Relaxed surfaces of CdS2Ta3P2 (P-62m)

Miller indices refer to the conventional cell with roughly a = 5.8 Å, c = 15.2 Å. A slab's termination, or an adsorbate's site, needn't be the most stable one. Unless it was free, the lattice is the bulk crystal's, which may come from another functional.

A (0001) slab (3 Cd, 6 P, 6 S and 9 Ta atoms), relaxed in r2SCAN with the first 9 atoms held:
24
Lattice="5.7421 0 0 -2.8711 4.9728 0 0 0 27.435" pbc="T T F"
Ta 3.824 0 11.792
Ta 0.959 1.661 11.792
Ta -1.912 3.312 11.792
P 1.912 0 13.455
P -0.956 1.656 13.455
P 1.915 3.317 13.455
Ta 3.827 0 15.106
Ta 0.958 1.659 15.106
Ta -1.914 3.314 15.106
Cd 2.532 0 7.539
Cd -1.266 2.193 7.539
Cd 1.605 2.78 7.539
S 1.913 0 10.223
S -0.957 1.657 10.223
S 1.914 3.316 10.223
P 1.914 0 16.754
P -0.957 1.657 16.754
P 1.914 3.316 16.754
Ta 3.828 0 18.447
Ta 0.957 1.658 18.447
Ta -1.914 3.315 18.447
S 1.914 0 19.993
S -0.957 1.658 19.993
S 1.914 3.315 19.993

A (11-23) slab (15 Cd, 30 P, 30 S and 45 Ta atoms), relaxed in r2SCAN with the first 39 atoms held:
120
Lattice="9.9457 0 0 4.9728 17.5682 0 0 0 26.737" pbc="T T F"
P 3.317 4.358 11.598
P 6.629 4.358 11.598
P 9.946 4.359 11.595
Ta 4.973 6.279 11.574
Ta 8.285 6.276 11.58
Ta 11.607 6.276 11.58
Cd 7.774 11.145 11.78
Cd 12.117 11.145 11.78
P 1.656 0.072 12.481
P 4.973 0.073 12.478
P 8.29 0.072 12.481
Ta 3.314 1.98 12.456
Ta 6.631 1.98 12.456
Ta 9.946 1.981 12.455
Cd 4.973 10.709 12.556
S 3.32 7.17 13.182
S 6.625 7.17 13.182
S 9.946 7.174 13.174
Ta 6.634 15.252 13.335
Ta 9.946 15.255 13.33
Ta 13.257 15.252 13.335
S 4.973 13.422 13.395
S 8.293 13.418 13.403
S 11.598 13.418 13.403
P 1.656 2.95 14.1
P 4.973 2.952 14.098
P 8.29 2.95 14.1
Ta 3.312 4.868 14.082
Ta 6.634 4.868 14.082
Ta 9.946 4.871 14.077
Cd 2.802 9.737 14.282
Cd 7.144 9.737 14.282
Ta 1.659 0.573 14.958
Ta 4.973 0.574 14.957
Ta 8.287 0.573 14.958
P 4.973 16.234 14.981
P 8.29 16.232 14.983
P 11.602 16.232 14.983
Cd 9.946 9.301 15.058
S 3.111 6.911 6.577
S 6.834 6.911 6.577
P 4.973 2.895 7.342
P 1.735 2.844 7.384
P 8.211 2.844 7.384
Ta 3.357 4.795 7.587
Ta 6.589 4.795 7.587
S 9.946 9.457 7.561
Ta 9.946 4.515 7.701
Cd 4.973 9.677 7.815
S 4.973 16.366 8.207
S 8.304 16.35 8.24
S 11.587 16.35 8.24
Ta 1.682 0.549 8.449
Ta 8.264 0.549 8.449
Ta 4.973 0.589 8.429
Cd 7.657 10.551 8.682
Cd 12.235 10.551 8.682
Ta 3.304 7.576 9.023
Ta 6.641 7.576 9.023
Ta 9.946 7.643 9
P 1.64 5.761 9.15
P 8.306 5.761 9.15
P 4.973 5.766 9.166
Ta 1.646 3.392 9.937
Ta 4.973 3.398 9.934
Ta 8.299 3.392 9.937
P 3.326 1.487 10.006
P 6.619 1.487 10.006
P 9.946 1.467 10.006
Cd 9.946 12.163 10.201
S 8.305 8.541 10.596
S 11.586 8.541 10.596
S 4.973 8.573 10.605
Ta 4.973 16.668 10.813
Ta 8.279 16.683 10.8
Ta 11.613 16.683 10.8
S 6.631 14.846 10.871
S 9.946 14.841 10.865
S 13.26 14.846 10.871
S 1.653 5.769 15.676
S 4.973 5.774 15.696
S 8.293 5.769 15.676
S 9.946 12.019 15.85
Ta 4.973 13.892 15.842
S 6.606 12.025 15.883
S 13.286 12.025 15.883
Ta 8.292 13.888 15.851
Ta 11.6 13.888 15.851
Cd 4.973 8.473 16.111
P 3.316 1.576 16.54
P 6.63 1.576 16.54
P 9.946 1.565 16.537
Ta 1.656 3.46 16.593
Ta 4.973 3.48 16.61
Ta 8.29 3.46 16.593
Cd 7.705 9.031 17.082
Cd 12.186 9.031 17.082
Ta 4.973 16.767 17.421
Ta 8.312 16.781 17.445
Ta 11.58 16.781 17.445
P 9.946 14.811 17.626
P 6.655 14.872 17.573
P 13.236 14.872 17.573
Ta 9.946 12.438 18.12
Ta 6.522 12.568 18.191
Ta 13.37 12.568 18.191
S 3.311 4.34 18.315
S 6.635 4.34 18.315
S 9.946 4.301 18.328
Cd 8.326 6.673 18.36
Cd 11.566 6.673 18.36
Ta 9.946 1.95 18.881
Ta 3.253 2.003 18.869
Ta 6.693 2.003 18.869
S 8.202 11.007 18.932
S 11.689 11.007 18.932
P 1.656 0.187 19.108
P 8.29 0.187 19.108
P 4.973 0.295 19.122
S 4.973 12.5 19.969

A (10-10) slab (9 Cd, 18 P, 18 S and 27 Ta atoms), relaxed in r2SCAN with the first 24 atoms held:
72
Lattice="5.7421 0 0 0 15.3119 0 0 0 28.166" pbc="T T F"
Cd 5.378 0 12.423
S 4.779 2.777 12.423
Ta 0.953 4.342 12.423
P 4.783 6.005 12.423
Ta 0.956 7.656 12.423
P 4.783 9.307 12.423
Ta 0.953 10.97 12.423
S 4.779 12.535 12.423
S 1.917 2.777 14.075
Ta 3.83 4.342 14.084
P 1.915 6.005 14.079
Ta 3.829 7.656 14.081
P 1.915 9.307 14.079
Ta 3.83 10.97 14.084
S 1.917 12.535 14.075
Cd 1.617 0 14.594
Cd 4.489 0 15.224
S 4.788 2.777 15.743
Ta 0.959 4.342 15.735
P 4.786 6.005 15.74
Ta 0.958 7.656 15.737
P 4.786 9.307 15.74
Ta 0.959 10.97 15.735
S 4.788 12.535 15.743
P 1.841 5.968 7.258
P 1.841 9.344 7.258
S 1.943 2.571 7.381
S 1.943 12.741 7.381
Ta 3.53 4.238 7.801
Ta 3.546 7.656 7.827
Ta 3.53 11.074 7.801
Cd 1.886 0 8.62
S 4.862 2.712 9.096
Ta 1.029 4.286 9.09
P 4.858 5.969 9.067
Ta 1.025 7.656 9.069
P 4.858 9.343 9.067
Ta 1.029 11.025 9.09
S 4.862 12.6 9.096
Cd 4.839 0 9.707
Ta 3.829 4.327 10.748
Ta 3.838 7.656 10.737
Ta 3.829 10.985 10.748
S 1.922 2.77 10.806
P 1.911 5.998 10.777
P 1.911 9.314 10.777
S 1.922 12.541 10.806
Cd 2.433 0 11.551
Cd 2.402 0 17.244
S 1.925 2.781 17.361
Ta 3.837 4.329 17.415
P 1.915 5.998 17.388
Ta 3.844 7.656 17.428
P 1.915 9.314 17.388
Ta 3.837 10.983 17.415
S 1.925 12.531 17.361
Cd 5.254 0 18.085
S 4.873 2.693 19.049
S 4.873 12.619 19.049
Ta 1.028 4.282 19.082
P 4.868 5.969 19.1
Ta 1.038 7.656 19.101
P 4.868 9.342 19.1
Ta 1.028 11.03 19.082
Cd 1.917 0 19.946
Ta 3.554 4.229 20.345
Ta 3.559 7.656 20.346
Ta 3.554 11.083 20.345
S 1.948 2.555 20.831
S 1.948 12.757 20.831
P 1.863 5.955 20.904
P 1.863 9.357 20.904

A (10-10) slab (9 Cd, 18 P, 18 S and 27 Ta atoms), relaxed in r2SCAN with the first 26 atoms held:
72
Lattice="5.7421 0 0 0 15.3119 0 0 0 29.1883" pbc="T T F"
Cd 1.617 0 11.793
Cd 4.489 0 12.423
S 4.788 2.777 12.942
Ta 0.959 4.342 12.933
P 4.786 6.005 12.938
Ta 0.958 7.656 12.936
P 4.786 9.307 12.938
Ta 0.959 10.97 12.933
S 4.788 12.535 12.942
Cd 2.507 0 14.594
S 1.908 2.777 14.594
Ta 3.824 4.342 14.594
P 1.912 6.005 14.594
Ta 3.827 7.656 14.594
P 1.912 9.307 14.594
Ta 3.824 10.97 14.594
S 1.908 12.535 14.594
S 4.788 2.777 16.247
S 4.788 12.535 16.247
Ta 0.959 4.342 16.255
P 4.786 6.005 16.25
Ta 0.958 7.656 16.253
P 4.786 9.307 16.25
Ta 0.959 10.97 16.255
Cd 4.489 0 16.765
Cd 1.617 0 17.396
P 1.853 5.973 7.758
P 1.853 9.339 7.758
S 1.992 2.565 7.874
S 1.992 12.747 7.874
Ta 3.551 4.253 8.304
Ta 3.56 7.656 8.331
Ta 3.551 11.059 8.304
Cd 2.417 0 8.97
S 4.889 2.744 9.598
Ta 1.049 4.304 9.595
P 4.871 5.977 9.584
Ta 1.042 7.656 9.578
P 4.871 9.334 9.584
Ta 1.049 11.007 9.595
S 4.889 12.568 9.598
Cd 5.268 0 9.722
S 1.929 2.782 11.305
Ta 3.843 4.334 11.263
P 1.921 6.001 11.291
Ta 3.85 7.656 11.252
P 1.921 9.311 11.291
Ta 3.843 10.978 11.263
S 1.929 12.53 11.305
S 1.929 2.782 17.883
Ta 3.843 4.334 17.925
P 1.921 6.001 17.898
Ta 3.85 7.656 17.937
P 1.921 9.311 17.898
Ta 3.843 10.978 17.925
S 1.929 12.53 17.883
Cd 5.268 0 19.466
S 4.889 2.744 19.59
Ta 1.049 4.304 19.594
P 4.871 5.977 19.604
Ta 1.042 7.656 19.61
P 4.871 9.334 19.604
Ta 1.049 11.007 19.594
S 4.889 12.568 19.59
Cd 2.417 0 20.218
Ta 3.551 4.253 20.884
Ta 3.56 7.656 20.857
Ta 3.551 11.059 20.884
S 1.992 2.565 21.314
S 1.992 12.747 21.314
P 1.853 5.973 21.431
P 1.853 9.339 21.431

A (11-21) slab (12 Cd, 24 P, 24 S and 36 Ta atoms), relaxed in r2SCAN with the first 37 atoms held:
96
Lattice="9.9457 0 0 4.9728 15.5787 0 0 0 26.0405" pbc="T T F"
S 3.32 1.318 10.931
S 6.625 1.318 10.931
S 9.946 1.319 10.922
Cd 4.973 14.058 10.999
P 3.317 4.491 11.524
P 6.629 4.491 11.524
P 9.946 4.491 11.521
Ta 4.973 9.548 11.493
Ta 8.285 9.547 11.499
Ta 11.607 9.547 11.499
P 3.317 7.737 12.133
P 6.629 7.737 12.133
P 9.946 7.737 12.13
S 6.625 10.909 12.729
S 9.946 10.91 12.721
S 13.266 10.909 12.729
Cd 7.144 13.693 12.947
Cd 12.747 13.693 12.947
Ta 3.312 2.503 13.1
Ta 6.634 2.503 13.1
Ta 9.946 2.505 13.094
S 4.973 0.79 13.744
Ta 3.314 5.761 13.709
Ta 6.631 5.761 13.709
Ta 9.946 5.761 13.708
S 1.652 0.789 13.753
S 8.293 0.789 13.753
Cd 9.946 13.529 13.821
P 1.656 3.961 14.346
P 4.973 3.962 14.343
P 8.29 3.961 14.346
Ta 3.312 9.018 14.321
Ta 6.634 9.018 14.321
Ta 9.946 9.019 14.315
P 4.973 7.208 14.952
P 8.29 7.208 14.954
P 11.602 7.208 14.954
S 4.973 2.073 7.623
Ta 3.186 3.739 7.592
Ta 6.76 3.739 7.592
Ta 9.946 3.469 7.756
S 1.72 1.811 7.961
S 8.226 1.811 7.961
Ta 3.251 6.724 8.173
Ta 6.695 6.724 8.173
Ta 9.946 6.924 8.171
P 4.973 5.039 8.738
Ta 9.946 9.823 8.707
Cd 9.946 15.335 8.66
P 8.383 5.075 8.755
P 11.509 5.075 8.755
Ta 3.377 9.965 8.909
Ta 6.569 9.965 8.909
P 4.973 8.163 9.252
P 8.25 8.22 9.382
P 11.641 8.22 9.382
S 8.324 11.425 9.647
S 11.568 11.425 9.647
S 4.973 11.54 9.785
Ta 1.655 3.026 10.233
Ta 8.29 3.026 10.233
Ta 4.973 3.06 10.221
Cd 8.5 13.965 10.649
Cd 11.392 13.965 10.649
Ta 4.973 6.27 10.885
Ta 8.293 6.288 10.916
Ta 11.599 6.288 10.916
S 4.973 10.319 15.602
S 8.293 10.341 15.598
S 11.598 10.341 15.598
Cd 7.806 13.821 15.725
Cd 12.085 13.821 15.725
Ta 1.689 2.028 15.936
Ta 4.973 2.018 15.921
Ta 8.257 2.028 15.936
Ta 4.973 5.234 16.508
Ta 8.284 5.232 16.505
Ta 11.607 5.232 16.505
Cd 4.973 13.653 16.641
S 3.33 0.42 16.854
S 6.615 0.42 16.854
S 9.946 0.491 16.857
P 9.946 3.445 17.159
P 3.323 3.462 17.192
P 6.623 3.462 17.192
Ta 4.973 8.398 17.179
Ta 8.335 8.432 17.182
Ta 11.557 8.432 17.182
Cd 6.796 11.774 17.482
Cd 13.095 11.774 17.482
P 3.309 6.637 17.804
P 6.637 6.637 17.804
P 9.946 6.592 17.807
S 9.946 9.741 18.424
S 3.297 9.602 18.606
S 6.649 9.602 18.606

A (11-23) slab (15 Cd, 30 P, 30 S and 45 Ta atoms), relaxed in r2SCAN with the first 48 atoms held:
120
Lattice="9.9457 0 0 4.9728 17.5682 0 0 0 27.2641" pbc="T T F"
P 3.317 1.479 11.606
P 6.629 1.479 11.606
P 9.946 1.481 11.603
Ta 1.659 3.388 11.581
Ta 4.973 3.389 11.58
Ta 8.287 3.388 11.581
Cd 9.946 12.116 11.681
S 4.973 8.582 12.299
S 8.293 8.578 12.307
S 11.598 8.578 12.307
S 6.625 14.826 12.528
S 9.946 14.83 12.52
S 13.266 14.826 12.528
Ta 4.973 16.662 12.455
Ta 8.285 16.659 12.46
Ta 11.607 16.659 12.46
P 3.317 4.358 13.225
P 6.629 4.358 13.225
P 9.946 4.359 13.223
Ta 4.973 6.279 13.202
Ta 8.285 6.276 13.207
Ta 11.607 6.276 13.207
Cd 7.774 11.145 13.407
Cd 12.117 11.145 13.407
P 1.656 0.072 14.108
P 4.973 0.073 14.106
P 8.29 0.072 14.108
Ta 3.314 1.98 14.083
Ta 6.631 1.98 14.083
Ta 9.946 1.981 14.082
Cd 4.973 10.709 14.183
S 3.32 7.17 14.809
S 6.625 7.17 14.809
S 9.946 7.174 14.802
S 4.973 13.422 15.022
S 8.293 13.418 15.03
S 11.598 13.418 15.03
Ta 6.634 15.252 14.962
Ta 9.946 15.255 14.957
Ta 13.257 15.252 14.962
P 1.656 2.95 15.728
P 4.973 2.952 15.725
P 8.29 2.95 15.728
Ta 3.312 4.868 15.71
Ta 6.634 4.868 15.71
Ta 9.946 4.871 15.704
Cd 2.802 9.737 15.91
Cd 7.144 9.737 15.91
S 1.631 0.186 7.339
S 8.314 0.186 7.339
S 4.973 0.093 7.361
Ta 9.946 1.997 7.614
Ta 3.342 1.856 7.67
Ta 6.604 1.856 7.67
P 3.273 7.019 8.12
P 6.673 7.019 8.12
P 9.946 6.978 8.088
Ta 4.973 8.749 8.448
Ta 8.374 8.794 8.44
Ta 11.518 8.794 8.44
P 1.666 2.928 9.124
P 4.973 2.947 9.114
P 8.28 2.928 9.124
Ta 9.946 4.745 9.147
Ta 3.306 4.768 9.146
Ta 6.639 4.768 9.146
Cd 4.973 13.802 9.459
S 3.306 10.043 9.606
S 6.64 10.043 9.606
Cd 8.364 13.651 9.642
Cd 11.527 13.651 9.642
S 9.946 10.1 9.702
Ta 1.668 0.564 9.895
Ta 4.973 0.554 9.902
Ta 8.277 0.564 9.895
S 4.973 16.326 9.979
S 8.286 16.302 9.988
S 11.605 16.302 9.988
P 1.65 5.726 10.738
P 4.973 5.726 10.731
P 8.296 5.726 10.738
Ta 3.302 7.674 10.656
Ta 6.644 7.674 10.656
Ta 9.946 7.688 10.652
Cd 3.511 12.217 11.307
Cd 6.435 12.217 11.307
Cd 9.946 10.511 15.487
P 4.973 16.251 16.534
P 8.291 16.257 16.531
P 11.6 16.257 16.531
Ta 1.657 0.592 16.587
Ta 4.973 0.599 16.596
Ta 8.288 0.592 16.587
S 4.973 5.744 17.257
S 1.657 5.778 17.31
S 8.288 5.778 17.31
Ta 4.973 13.856 17.439
Ta 8.286 13.87 17.445
Ta 11.606 13.87 17.445
S 6.638 12.103 17.651
S 9.946 12.081 17.672
S 13.253 12.103 17.651
Ta 1.644 3.534 18.245
Ta 4.973 3.481 18.217
Ta 8.302 3.534 18.245
P 3.299 1.537 18.34
P 6.647 1.537 18.34
P 9.946 1.535 18.301
Cd 3.365 8.298 18.28
Cd 6.581 8.298 18.28
Ta 4.973 16.732 18.865
Ta 8.295 16.718 18.865
Ta 11.596 16.718 18.865
P 6.627 14.999 19.142
P 9.946 14.975 19.137
P 13.264 14.999 19.142
S 9.946 4.298 19.834
S 3.353 4.317 19.868
S 6.593 4.317 19.868
Cd 4.973 6.452 19.946

A (11-22) slab (12 Cd, 24 P, 24 S and 36 Ta atoms), relaxed in r2SCAN with the first 42 atoms held:
96
Lattice="9.9457 0 0 0 16.3531 0 0 0 25.1116" pbc="T T F"
Ta 0 0.706 10.499
Ta 3.312 0.704 10.505
Ta 6.634 0.704 10.505
P 0 6.027 10.452
P 3.317 6.026 10.455
P 6.629 6.026 10.455
S 4.973 15.259 10.844
S 1.652 15.256 10.852
S 8.293 15.256 10.852
S 3.32 9.047 11.59
S 6.625 9.047 11.59
S 0 9.051 11.582
Ta 0 3.808 11.666
Ta 3.314 3.808 11.667
Ta 6.631 3.808 11.667
P 1.656 1.925 11.984
P 4.973 1.926 11.981
P 8.29 1.925 11.984
Cd 2.802 11.753 12.285
Cd 7.144 11.753 12.285
Ta 0 6.912 12.827
Ta 3.312 6.91 12.832
Ta 6.634 6.91 12.832
P 1.656 5.018 13.144
P 4.973 5.019 13.141
P 8.29 5.018 13.144
Cd 0 11.44 13.118
Ta 1.661 16.049 13.193
Ta 8.285 16.049 13.193
Ta 4.973 16.052 13.187
S 3.32 14.248 13.541
S 6.625 14.248 13.541
S 0 14.251 13.532
S 1.652 8.039 14.279
S 4.973 8.042 14.27
S 8.293 8.039 14.279
Ta 1.659 2.8 14.355
Ta 4.973 2.8 14.354
Ta 8.287 2.8 14.355
P 0 0.918 14.669
P 3.317 0.917 14.672
P 6.629 0.917 14.672
P 1.637 6.82 7.677
P 8.309 6.82 7.677
P 4.973 6.904 7.703
Ta 0 8.653 7.685
Ta 3.225 8.655 7.74
Ta 6.721 8.655 7.74
S 0 0.183 7.761
Ta 1.781 1.827 7.984
Ta 8.165 1.827 7.984
S 3.276 16.255 8.043
S 6.67 16.255 8.043
Ta 4.973 1.601 8.112
Cd 0 14.07 8.312
S 1.627 10.143 8.697
S 4.973 10.106 8.656
S 8.319 10.143 8.697
Ta 4.973 4.812 9.043
Ta 1.66 4.752 9.064
Ta 8.286 4.752 9.064
P 0 2.917 9.32
P 3.358 2.973 9.354
P 6.588 2.973 9.354
Ta 1.65 7.926 10.089
Ta 4.973 7.925 10.092
Ta 8.296 7.926 10.089
Cd 1.44 12.459 10.112
Cd 8.505 12.459 10.112
Cd 4.973 12.403 10.563
Cd 4.973 11.25 14.621
Cd 2.048 11.311 15.049
Cd 7.897 11.311 15.049
Ta 1.627 5.928 15.53
Ta 4.973 5.903 15.516
Ta 8.319 5.928 15.53
P 0 3.988 15.903
P 3.307 4.009 15.938
P 6.638 4.009 15.938
Ta 0 15.086 15.879
Ta 3.321 15.062 15.878
Ta 6.625 15.062 15.878
S 4.973 13.316 16.349
Cd 3.389 9.321 16.461
Cd 6.556 9.321 16.461
S 1.65 13.375 16.489
S 8.296 13.375 16.489
Ta 0 1.757 16.885
Ta 3.346 1.754 16.882
Ta 6.6 1.754 16.882
S 0 6.974 16.985
S 3.316 6.889 17.089
S 6.63 6.889 17.089
P 4.973 0.035 17.371
P 1.666 0.086 17.361
P 8.28 0.086 17.361
